Relaxed structures from a DFT study of interstitial Na at the intrinsic stacking fault on (111) in BN (F-43m)

They can include metastable forms and reference structures, such as a clean host or a free molecule. Learned potentials proposed many of the starting structures, and made any amorphous part.

A guest at one site (B132N132Na, charge +1), relaxed in r2SCAN:
265
Lattice="7.6573 -4.4209 0 0 8.8419 0 0 0 22.9619" pbc="T T T"
N 3.831 -2.212 1.551
N 6.383 -2.212 1.551
N 0.002 -0.002 1.551
N 2.555 -0.002 1.551
N 5.108 -0.002 1.551
N 1.279 2.209 1.551
N 3.831 2.209 1.551
N 6.383 2.209 1.551
N 0.002 4.42 1.551
N 2.555 4.42 1.551
N 5.106 4.419 1.551
N 1.279 6.631 1.551
B 5.107 -2.949 2.071
B 1.279 -0.738 2.071
B 3.831 -0.739 2.071
B 6.384 -0.739 2.071
B 0.002 1.472 2.071
B 2.555 1.472 2.071
B 5.107 1.472 2.071
B 1.279 3.683 2.071
B 3.831 3.682 2.071
B 6.383 3.682 2.071
B 0.002 5.893 2.071
B 2.555 5.893 2.071
N 5.107 -2.949 3.628
N 1.279 -0.738 3.628
N 3.831 -0.738 3.628
N 6.384 -0.739 3.628
N 0.002 1.472 3.628
N 2.555 1.472 3.628
N 5.107 1.472 3.628
N 1.279 3.683 3.628
N 3.831 3.682 3.628
N 6.383 3.683 3.628
N 0.002 5.893 3.628
N 2.555 5.893 3.628
B 6.383 -3.686 4.145
B 2.555 -1.475 4.145
B 5.107 -1.475 4.145
B 1.279 0.735 4.146
B 3.831 0.735 4.145
B 6.384 0.735 4.145
B 0.002 2.946 4.146
B 2.555 2.946 4.146
B 5.107 2.946 4.145
B 1.279 5.156 4.145
B 3.831 5.156 4.145
B 0.002 7.367 4.145
N 6.383 -3.686 5.707
N 2.555 -1.475 5.706
N 5.107 -1.475 5.706
N 1.279 0.735 5.707
N 3.831 0.735 5.707
N 6.384 0.735 5.706
N 0.002 2.946 5.707
N 2.555 2.946 5.707
N 5.107 2.946 5.706
N 1.279 5.156 5.707
N 3.831 5.156 5.706
N 0.002 7.367 5.706
B 3.831 -2.212 6.22
B 6.384 -2.212 6.221
B 0.002 -0.001 6.221
B 2.555 -0.001 6.221
B 5.107 -0.002 6.221
B 1.279 2.209 6.222
B 3.831 2.209 6.221
B 6.383 2.209 6.22
B 0.002 4.419 6.221
B 2.555 4.419 6.221
B 5.107 4.419 6.221
B 1.279 6.63 6.221
N 3.831 -2.212 7.784
N 6.384 -2.212 7.786
N 0.002 -0.002 7.786
N 2.555 -0.002 7.786
N 5.107 -0.002 7.785
N 1.279 2.209 7.787
N 3.831 2.209 7.786
N 6.383 2.209 7.784
N 0.002 4.419 7.786
N 2.555 4.419 7.786
N 5.107 4.419 7.785
N 1.279 6.63 7.785
B 5.107 -2.949 8.296
B 1.279 -0.739 8.297
B 3.831 -0.739 8.296
B 6.383 -0.738 8.297
B 0.002 1.472 8.299
B 2.555 1.472 8.299
B 5.108 1.472 8.296
B 1.279 3.683 8.299
B 3.831 3.683 8.297
B 6.383 3.682 8.296
B 0.002 5.893 8.296
B 2.555 5.893 8.296
N 5.106 -2.949 9.863
N 3.831 -0.74 9.863
N 6.382 -0.738 9.865
N 0.001 1.471 9.867
N 2.556 1.471 9.867
N 5.108 1.472 9.863
N 1.279 3.684 9.867
N 3.832 3.683 9.865
N 6.383 3.681 9.863
N 0.002 5.894 9.863
N 2.556 5.894 9.863
N 1.279 8.102 9.865
B 2.557 -1.477 10.378
B 5.105 -1.476 10.378
B 1.279 0.733 10.38
B 3.836 0.732 10.378
B 6.383 0.738 10.378
B 0 2.947 10.38
B 2.557 2.947 10.38
B 5.11 2.944 10.378
B 1.279 5.162 10.378
B 3.831 5.159 10.378
B 6.378 5.153 10.378
B 0 7.365 10.378
N 5.102 -1.476 11.963
N 7.653 -1.471 11.966
N 1.279 0.727 11.966
N 3.84 0.73 11.956
N 6.381 0.74 11.963
N 2.561 2.95 11.966
N 5.112 2.945 11.963
N 1.279 5.167 11.956
N 3.833 5.161 11.963
N 6.374 5.151 11.956
N -0.001 7.363 11.963
N 2.558 7.363 11.963
B 7.641 -2.96 12.466
B 5.106 -2.946 12.488
B 3.829 -0.741 12.488
B 6.364 -0.727 12.462
B 2.573 1.461 12.466
B 5.109 1.475 12.488
B 1.279 3.704 12.466
B 3.851 3.694 12.462
B 6.385 3.68 12.488
B -0.001 5.893 12.488
B 2.558 5.893 12.488
B 1.279 8.081 12.462
N 7.595 -2.986 14.024
N 2.62 1.435 14.024
N 1.279 3.758 14.024
N 5.103 -2.939 14.081
N 3.824 -0.747 14.081
N 6.313 -0.698 14.054
N 5.111 1.482 14.081
N 7.649 1.471 14.081
N 3.902 3.723 14.054
N 6.39 3.674 14.081
N 2.566 5.892 14.081
N 1.279 8.022 14.054
B 7.484 -1.374 14.53
B 1.279 0.533 14.53
B 2.73 3.047 14.53
B 5.074 -1.476 14.613
B 3.853 0.723 14.604
B 6.368 0.765 14.613
B 5.14 2.944 14.613
B 7.642 2.918 14.613
B 6.361 5.143 14.604
B 1.279 5.182 14.604
B 3.847 5.186 14.613
B 2.573 7.338 14.613
Na 1.279 2.209 15.148
N 6.387 -3.684 16.179
N 5.093 -1.472 16.179
N 7.586 -1.433 16.242
N 1.279 0.651 16.242
N 3.828 0.737 16.179
N 6.373 0.746 16.179
N 5.122 2.949 16.179
N 7.656 2.931 16.179
N 2.628 2.988 16.242
N 1.279 5.152 16.179
N 3.841 5.167 16.179
N 2.559 7.352 16.179
B 3.831 -2.212 16.712
B 6.353 -2.209 16.728
B 2.567 -0.03 16.728
B 5.101 0.002 16.709
B 7.641 0.023 16.728
B 3.861 2.212 16.728
B 6.383 2.209 16.712
B 2.573 4.444 16.728
B 5.113 4.423 16.709
B 7.647 4.391 16.728
B 1.279 6.623 16.709
B 1.279 2.209 16.932
N 3.831 -2.212 18.272
N 6.375 -2.216 18.284
N 2.563 -0.007 18.284
N 5.109 -0.002 18.27
N 3.84 2.205 18.284
N 6.383 2.209 18.272
N 0.002 4.429 18.284
N 2.556 4.429 18.284
N 5.106 4.419 18.27
N 7.652 4.414 18.284
N 1.279 6.632 18.27
N 1.279 2.209 18.361
B 7.635 -2.963 18.832
B 3.837 -0.742 18.804
B 6.38 -0.737 18.805
B 2.58 1.458 18.832
B 5.114 1.469 18.804
B 1.279 3.711 18.832
B 3.834 3.684 18.805
B 6.378 3.679 18.804
B 0.002 5.9 18.804
B 2.555 5.9 18.804
B 5.101 5.89 18.804
B 1.279 8.1 18.805
N 7.652 -2.953 20.369
N 1.279 -0.739 20.357
N 3.834 -0.74 20.358
N 6.383 -0.738 20.357
N 2.562 1.468 20.369
N 5.11 1.47 20.358
N 1.279 3.691 20.369
N 3.831 3.683 20.357
N 6.38 3.681 20.358
N 0.003 5.897 20.358
N 2.554 5.897 20.358
N 5.104 5.891 20.358
B 2.556 -1.474 20.882
B 5.107 -1.477 20.882
B 7.656 -1.473 20.887
B 1.279 0.731 20.887
B 3.837 0.732 20.888
B 6.385 0.736 20.882
B 2.558 2.948 20.887
B 5.107 2.944 20.882
B 1.279 5.164 20.888
B 3.83 5.157 20.882
B 6.377 5.152 20.888
B 0.001 7.367 20.882
N 2.555 -1.474 22.435
N 5.108 -1.476 22.435
N 1.279 0.735 22.437
N 3.834 0.734 22.438
N 6.384 0.735 22.435
N 0.002 2.946 22.437
N 2.555 2.946 22.437
N 5.107 2.945 22.435
N 1.279 5.159 22.438
N 3.83 5.156 22.435
N 6.381 5.155 22.438
N 0.002 7.368 22.435
B 3.831 -2.212 22.957
B 6.382 -2.213 22.959
B 2.556 -0.002 22.959
B 5.109 -0.002 22.959
B 1.279 2.209 22.958
B 3.832 2.208 22.959
B 6.383 2.209 22.957
B 0.002 4.421 22.959
B 2.555 4.421 22.959
B 5.106 4.418 22.959
B 1.279 6.632 22.959
B 0.001 8.84 22.959

A guest at one site (B132N132Na, charge +1), relaxed in r2SCAN:
265
Lattice="7.6573 -4.4209 0 0 8.8419 0 0 0 22.9619" pbc="T T T"
N 6.38 -2.212 1.529
N 2.552 -0.003 1.529
N 5.103 -0.002 1.529
N 7.656 -0.002 1.529
N 1.276 2.208 1.529
N 3.829 2.209 1.529
N 6.381 2.208 1.53
N 2.553 4.419 1.529
N 5.107 4.419 1.529
N 1.276 6.627 1.529
N 3.829 6.629 1.53
N 0 8.838 1.529
B 3.828 -0.739 2.042
B 6.378 -0.738 2.04
B -0.001 1.471 2.041
B 2.553 1.471 2.041
B 5.104 1.472 2.042
B 1.276 3.682 2.041
B 3.831 3.683 2.04
B 6.382 3.682 2.042
B 0 5.891 2.042
B 2.553 5.891 2.042
B 5.105 5.893 2.042
B 1.276 8.099 2.04
N 7.656 -2.951 3.606
N 5.105 -2.948 3.61
N 3.827 -0.74 3.61
N 6.376 -0.736 3.604
N 2.554 1.47 3.606
N 5.104 1.473 3.61
N 7.656 1.47 3.61
N 1.276 3.684 3.606
N 3.834 3.685 3.604
N 6.383 3.681 3.61
N 2.554 5.891 3.61
N 1.276 8.096 3.604
B 5.102 -1.474 4.12
B 7.649 -1.472 4.109
B 1.276 0.725 4.109
B 3.829 0.734 4.12
B 6.378 0.736 4.12
B 2.56 2.949 4.109
B 5.108 2.947 4.12
B 1.276 5.156 4.12
B 3.832 5.157 4.12
B 6.38 5.155 4.12
B 0 7.362 4.12
B 2.552 7.362 4.12
N 5.1 -1.474 5.694
N 7.644 -1.469 5.668
N 1.276 0.719 5.668
N 3.831 0.733 5.694
N 6.376 0.737 5.694
N 5.11 2.947 5.694
N 2.566 2.952 5.668
N 1.276 5.158 5.694
N 3.833 5.158 5.694
N 6.379 5.154 5.694
N 0 7.36 5.694
N 2.553 7.36 5.694
B 1.276 2.208 6.126
B 6.369 -2.209 6.191
B 2.555 -0.015 6.19
B 5.106 -0.003 6.213
B 7.648 0.006 6.191
B 3.841 2.212 6.191
B 6.381 2.208 6.212
B 2.562 4.427 6.191
B 5.104 4.418 6.213
B 7.655 4.406 6.19
B 1.276 6.63 6.213
B 3.829 6.629 6.212
N 1.276 2.208 7.605
N 6.351 -2.216 7.773
N 2.57 -0.027 7.773
N 5.114 -0.008 7.796
N 7.645 0.025 7.773
N 3.859 2.205 7.773
N 6.381 2.208 7.792
N 2.565 4.446 7.773
N 5.096 4.413 7.796
N 7.64 4.394 7.773
N 1.276 6.639 7.796
N 3.829 6.629 7.792
B 7.538 -3.019 8.209
B 2.672 1.402 8.209
B 1.276 3.819 8.209
B 3.847 -0.756 8.32
B 6.38 -0.739 8.317
B 5.129 1.463 8.32
B 7.652 1.496 8.32
B 3.829 3.682 8.317
B 6.362 3.665 8.32
B 2.558 5.917 8.32
B 5.081 5.884 8.32
B 1.276 8.102 8.317
Na 1.276 2.208 9.349
N 3.845 -0.758 9.894
N 6.36 -0.727 9.898
N 5.129 1.466 9.894
N 7.65 1.494 9.894
N 3.85 3.694 9.898
N 6.365 3.663 9.894
N 2.56 5.915 9.894
N 5.081 5.887 9.894
N 1.276 8.078 9.898
N 7.515 -3.032 9.953
N 2.694 1.389 9.953
N 1.276 3.845 9.953
B 2.57 -1.481 10.429
B 5.092 -1.489 10.429
B 6.385 0.752 10.429
B 5.118 2.932 10.429
B 7.64 2.94 10.429
B 3.824 5.173 10.429
B 7.546 -1.412 10.521
B 1.276 0.606 10.522
B 3.897 0.695 10.451
B 2.664 3.009 10.522
B 6.313 5.116 10.451
B 1.276 5.233 10.451
N 2.556 -1.475 12.004
N 5.104 -1.481 12.004
N 7.642 -1.467 12.028
N 1.276 0.716 12.028
N 3.849 0.722 12.018
N 6.384 0.737 12.004
N 5.105 2.94 12.004
N 7.653 2.946 12.004
N 2.568 2.954 12.028
N 6.361 5.143 12.018
N 1.276 5.179 12.018
N 3.825 5.158 12.004
B 7.641 -2.959 12.548
B 3.833 -0.744 12.546
B 2.568 1.462 12.548
B 5.111 1.47 12.546
B 7.655 1.477 12.546
B 1.276 3.7 12.548
B 6.377 3.676 12.546
B 2.555 5.898 12.546
B 5.098 5.89 12.546
B 6.366 -0.731 12.556
B 3.843 3.69 12.556
B 1.276 8.085 12.556
N 7.655 -2.951 14.104
N 3.829 -0.742 14.108
N 6.376 -0.737 14.11
N 2.555 1.47 14.104
N 5.107 1.472 14.108
N 7.655 1.472 14.108
N 1.276 3.684 14.104
N 3.834 3.684 14.11
N 6.381 3.679 14.108
N 2.554 5.893 14.108
N 5.103 5.893 14.108
N 1.276 8.096 14.11
B 5.102 -1.477 14.638
B 7.655 -1.475 14.633
B 1.276 0.732 14.633
B 3.831 0.733 14.635
B 6.38 0.737 14.638
B 2.554 2.946 14.633
B 5.107 2.944 14.638
B 7.656 2.943 14.638
B 1.276 5.158 14.635
B 3.83 5.158 14.638
B 6.378 5.154 14.635
B 2.554 7.364 14.638
N 5.104 -1.476 16.186
N 1.276 0.734 16.182
N 3.829 0.734 16.184
N 6.381 0.735 16.186
N 0 2.945 16.182
N 2.553 2.945 16.182
N 5.105 2.945 16.186
N 1.276 5.155 16.184
N 3.829 5.156 16.186
N 6.381 5.155 16.184
N 0 7.365 16.186
N 2.553 7.365 16.186
B 6.381 -2.213 16.707
B 2.553 -0.003 16.707
B 5.105 -0.003 16.708
B 1.276 2.208 16.705
B 3.829 2.208 16.707
B 6.381 2.208 16.709
B 0 4.419 16.707
B 2.552 4.419 16.707
B 5.105 4.418 16.708
B 1.276 6.629 16.708
B 3.829 6.629 16.709
B 0 8.839 16.707
N 6.381 -2.213 18.26
N 2.552 -0.002 18.26
N 5.105 -0.002 18.261
N 1.276 2.208 18.259
N 3.828 2.208 18.26
N 6.381 2.208 18.261
N 0 4.418 18.26
N 2.552 4.418 18.26
N 5.105 4.418 18.261
N 1.276 6.629 18.261
N 3.829 6.629 18.261
N 0 8.84 18.26
B 3.829 -0.739 18.781
B 6.381 -0.739 18.78
B 0 1.471 18.78
B 2.552 1.471 18.78
B 5.105 1.471 18.781
B 1.276 3.681 18.78
B 3.829 3.682 18.78
B 6.381 3.682 18.781
B 0 5.892 18.781
B 2.552 5.892 18.781
B 5.105 5.892 18.781
B 1.276 8.103 18.78
N 3.828 -0.739 20.337
N 6.381 -0.739 20.336
N 0 1.471 20.336
N 2.552 1.471 20.336
N 5.105 1.471 20.337
N 1.276 3.681 20.336
N 3.829 3.682 20.336
N 6.381 3.682 20.337
N 0 5.892 20.337
N 2.552 5.892 20.337
N 5.105 5.892 20.337
N 1.276 8.102 20.336
B 5.105 -1.476 20.854
B 1.276 0.734 20.854
B 3.828 0.734 20.854
B 6.381 0.734 20.854
B 0 2.945 20.854
B 2.552 2.945 20.854
B 5.105 2.945 20.854
B 1.276 5.155 20.854
B 3.829 5.155 20.854
B 6.381 5.155 20.854
B 0 7.366 20.854
B 2.552 7.366 20.854
N 5.105 -1.476 22.414
N 1.276 0.734 22.413
N 3.828 0.734 22.413
N 6.381 0.734 22.414
N 0 2.945 22.413
N 2.553 2.945 22.413
N 5.105 2.945 22.414
N 1.276 5.155 22.413
N 3.829 5.155 22.414
N 6.381 5.155 22.413
N 0 7.365 22.414
N 2.552 7.365 22.414
B 6.381 -2.213 22.928
B 2.552 -0.003 22.928
B 5.104 -0.002 22.928
B 1.276 2.208 22.928
B 3.829 2.208 22.928
B 6.381 2.208 22.929
B 0 4.418 22.928
B 2.553 4.418 22.928
B 5.106 4.419 22.928
B 1.276 6.628 22.928
B 3.829 6.629 22.929
B 0 8.839 22.928

A guest at one site (B132N132Na, charge +1), relaxed in r2SCAN:
265
Lattice="7.6573 -4.4209 0 0 8.8419 0 0 0 22.9619" pbc="T T T"
B 3.83 -2.21 0.001
B 6.381 -2.212 0.001
B 2.552 -0.004 0.005
B 5.111 -0.004 0.006
B 1.273 2.213 0.005
B 3.832 2.213 0.005
B 6.381 2.209 0.001
B 0.001 4.422 0.001
B 2.552 4.429 0.006
B 5.103 4.422 0.001
B 7.651 4.417 0.006
B 1.275 6.632 0.001
N 3.829 -2.209 1.554
N 6.382 -2.211 1.554
N 2.552 -0.001 1.555
N 5.107 -0.001 1.556
N 1.276 2.211 1.555
N 3.829 2.211 1.555
N 6.38 2.21 1.554
N 0.001 4.421 1.554
N 2.552 4.424 1.556
N 5.104 4.421 1.554
N 7.655 4.42 1.556
N 1.276 6.632 1.554
B 5.105 -2.947 2.076
B 7.656 -2.948 2.077
B 3.83 -0.737 2.077
B 6.382 -0.738 2.077
B 2.552 1.474 2.077
B 5.106 1.473 2.077
B 1.276 3.685 2.077
B 3.829 3.685 2.077
B 6.38 3.683 2.077
B 0 5.895 2.076
B 2.552 5.896 2.077
B 1.275 8.105 2.077
N 5.105 -2.947 3.631
N 1.276 -0.737 3.631
N 3.829 -0.737 3.631
N 6.382 -0.737 3.631
N 0 1.474 3.631
N 2.552 1.474 3.631
N 5.105 1.474 3.631
N 1.276 3.684 3.631
N 3.828 3.684 3.631
N 6.38 3.684 3.631
N 0 5.895 3.631
N 2.552 5.896 3.631
B 6.381 -3.684 4.151
B 2.552 -1.473 4.151
B 5.105 -1.474 4.151
B 1.276 0.737 4.151
B 3.829 0.737 4.151
B 6.381 0.737 4.151
B 0 2.947 4.151
B 2.552 2.948 4.151
B 5.105 2.947 4.151
B 1.276 5.158 4.151
B 3.829 5.158 4.151
B 0 7.368 4.151
N 6.381 -3.684 5.709
N 2.552 -1.473 5.709
N 5.105 -1.474 5.709
N 1.276 0.737 5.709
N 3.829 0.737 5.709
N 6.381 0.737 5.709
N 0 2.947 5.709
N 2.552 2.947 5.709
N 5.105 2.947 5.709
N 1.276 5.158 5.709
N 3.829 5.158 5.709
N 0 7.368 5.709
B 3.829 -2.21 6.226
B 6.381 -2.21 6.226
B 0 0 6.226
B 2.552 0 6.226
B 5.105 0 6.226
B 1.276 2.211 6.226
B 3.828 2.211 6.226
B 6.381 2.211 6.226
B 0 4.421 6.226
B 2.552 4.421 6.226
B 5.105 4.421 6.226
B 1.276 6.632 6.226
N 3.829 -2.21 7.787
N 6.381 -2.21 7.787
N 0 0 7.787
N 2.552 0 7.787
N 5.105 0 7.787
N 1.276 2.211 7.787
N 3.828 2.211 7.787
N 6.381 2.211 7.787
N 0 4.421 7.787
N 2.552 4.421 7.787
N 5.105 4.421 7.787
N 1.276 6.632 7.787
B 5.105 -2.947 8.301
B 1.276 -0.737 8.301
B 3.829 -0.737 8.301
B 6.381 -0.737 8.301
B 0 1.474 8.301
B 2.552 1.474 8.302
B 5.105 1.474 8.301
B 1.276 3.684 8.301
B 3.828 3.684 8.301
B 6.381 3.684 8.301
B 0 5.895 8.301
B 2.552 5.895 8.301
N 5.105 -2.947 9.864
N 1.276 -0.737 9.865
N 3.828 -0.737 9.865
N 6.381 -0.736 9.864
N 0 1.474 9.865
N 2.552 1.474 9.867
N 5.105 1.474 9.865
N 1.276 3.684 9.865
N 3.829 3.684 9.865
N 6.381 3.684 9.864
N 0 5.895 9.864
N 2.552 5.894 9.864
B 6.381 -3.684 10.381
B 5.105 -1.474 10.381
B 7.656 -1.473 10.381
B 1.276 0.737 10.383
B 3.828 0.737 10.383
B 6.381 0.737 10.381
B 2.552 2.947 10.383
B 5.106 2.948 10.381
B 1.276 5.158 10.381
B 3.829 5.158 10.381
B 0 7.368 10.381
B 2.552 7.367 10.381
N 6.38 -3.683 11.961
N 5.104 -1.474 11.961
N 7.654 -1.472 11.96
N 1.276 0.737 11.964
N 3.829 0.737 11.964
N 6.381 0.738 11.961
N 2.552 2.948 11.964
N 5.108 2.949 11.96
N 1.275 5.158 11.961
N 3.83 5.158 11.961
N 0.001 7.367 11.961
N 2.552 7.365 11.96
B 5.105 -2.947 12.482
B 7.653 -2.945 12.477
B 3.829 -0.741 12.477
B 6.376 -0.734 12.477
B 2.552 1.474 12.484
B 5.109 1.476 12.477
B 1.272 3.687 12.477
B 3.832 3.687 12.477
B 6.386 3.687 12.477
B 0 5.895 12.482
B 2.552 5.889 12.477
B 1.276 8.101 12.477
N 5.105 -2.947 14.068
N 7.648 -2.941 14.058
N 3.828 -0.747 14.058
N 6.371 -0.731 14.06
N 2.552 1.474 14.071
N 5.114 1.48 14.058
N 1.266 3.689 14.058
N 3.838 3.689 14.058
N 6.391 3.69 14.06
N 0 5.895 14.068
N 2.552 5.883 14.06
N 1.277 8.095 14.058
B 6.379 -3.679 14.584
B 5.101 -1.478 14.584
B 7.636 -1.462 14.554
B 1.26 0.728 14.56
B 3.844 0.728 14.56
B 6.383 0.742 14.584
B 2.552 2.966 14.56
B 5.125 2.959 14.554
B 1.271 5.157 14.584
B 3.834 5.157 14.584
B 2.552 7.344 14.554
B 0.003 7.364 14.584
N 7.588 -1.434 16.135
N 1.21 0.699 16.105
N 3.895 0.699 16.105
N 2.552 3.024 16.105
N 5.174 2.987 16.135
N 2.552 7.289 16.135
N 6.377 -3.674 16.164
N 5.099 -1.482 16.164
N 6.385 0.747 16.164
N 1.266 5.157 16.164
N 3.839 5.157 16.164
N 0.006 7.36 16.164
B 2.552 -0.201 16.609
B 1.102 2.311 16.609
B 4.003 2.311 16.609
B 6.348 -2.212 16.692
B 5.128 -0.013 16.684
B 7.642 0.029 16.692
B 6.414 2.209 16.692
B 2.552 4.448 16.684
B 7.634 4.408 16.684
B 5.12 4.45 16.692
B 1.258 6.604 16.692
B 3.846 6.604 16.692
Na 2.552 1.474 17.226
N 6.367 -2.207 18.26
N 2.552 -0.084 18.322
N 0.003 0.002 18.259
N 5.101 0.002 18.259
N 7.647 0.01 18.26
N 6.395 2.214 18.26
N 1.204 2.253 18.322
N 3.901 2.253 18.322
N 2.552 4.417 18.259
N 5.115 4.431 18.26
N 1.272 6.618 18.26
N 3.832 6.618 18.26
B 5.105 -2.947 18.792
B 7.627 -2.944 18.808
B 3.841 -0.764 18.808
B 6.375 -0.733 18.79
B 5.135 1.477 18.808
B 1.258 3.709 18.808
B 3.846 3.709 18.808
B 6.387 3.688 18.79
B 0 5.895 18.792
B 2.552 5.888 18.79
B 1.264 8.077 18.808
B 2.552 1.474 19.011
N 7.648 -2.951 20.364
N 5.105 -2.947 20.352
N 3.837 -0.742 20.364
N 6.382 -0.738 20.35
N 2.552 1.474 20.441
N 5.114 1.47 20.364
N 1.275 3.694 20.364
N 3.829 3.694 20.364
N 6.38 3.683 20.35
N 0 5.895 20.352
N 2.552 5.896 20.35
N 1.268 8.1 20.364
B 5.111 -1.477 20.885
B 7.654 -1.472 20.885
B 1.251 0.723 20.913
B 3.854 0.723 20.913
B 6.387 0.734 20.885
B 5.108 2.949 20.885
B 7.651 2.943 20.885
B 2.552 2.976 20.913
B 1.276 5.165 20.885
B 3.829 5.165 20.885
B 6.375 5.155 20.885
B 2.552 7.365 20.885
N 2.552 -1.474 22.437
N 5.108 -1.475 22.438
N 1.269 0.733 22.449
N 3.836 0.733 22.449
N 6.384 0.735 22.438
N 0 2.948 22.437
N 5.105 2.948 22.437
N 7.654 2.946 22.438
N 2.552 2.956 22.449
N 1.276 5.162 22.438
N 3.828 5.162 22.438
N 6.378 5.156 22.438
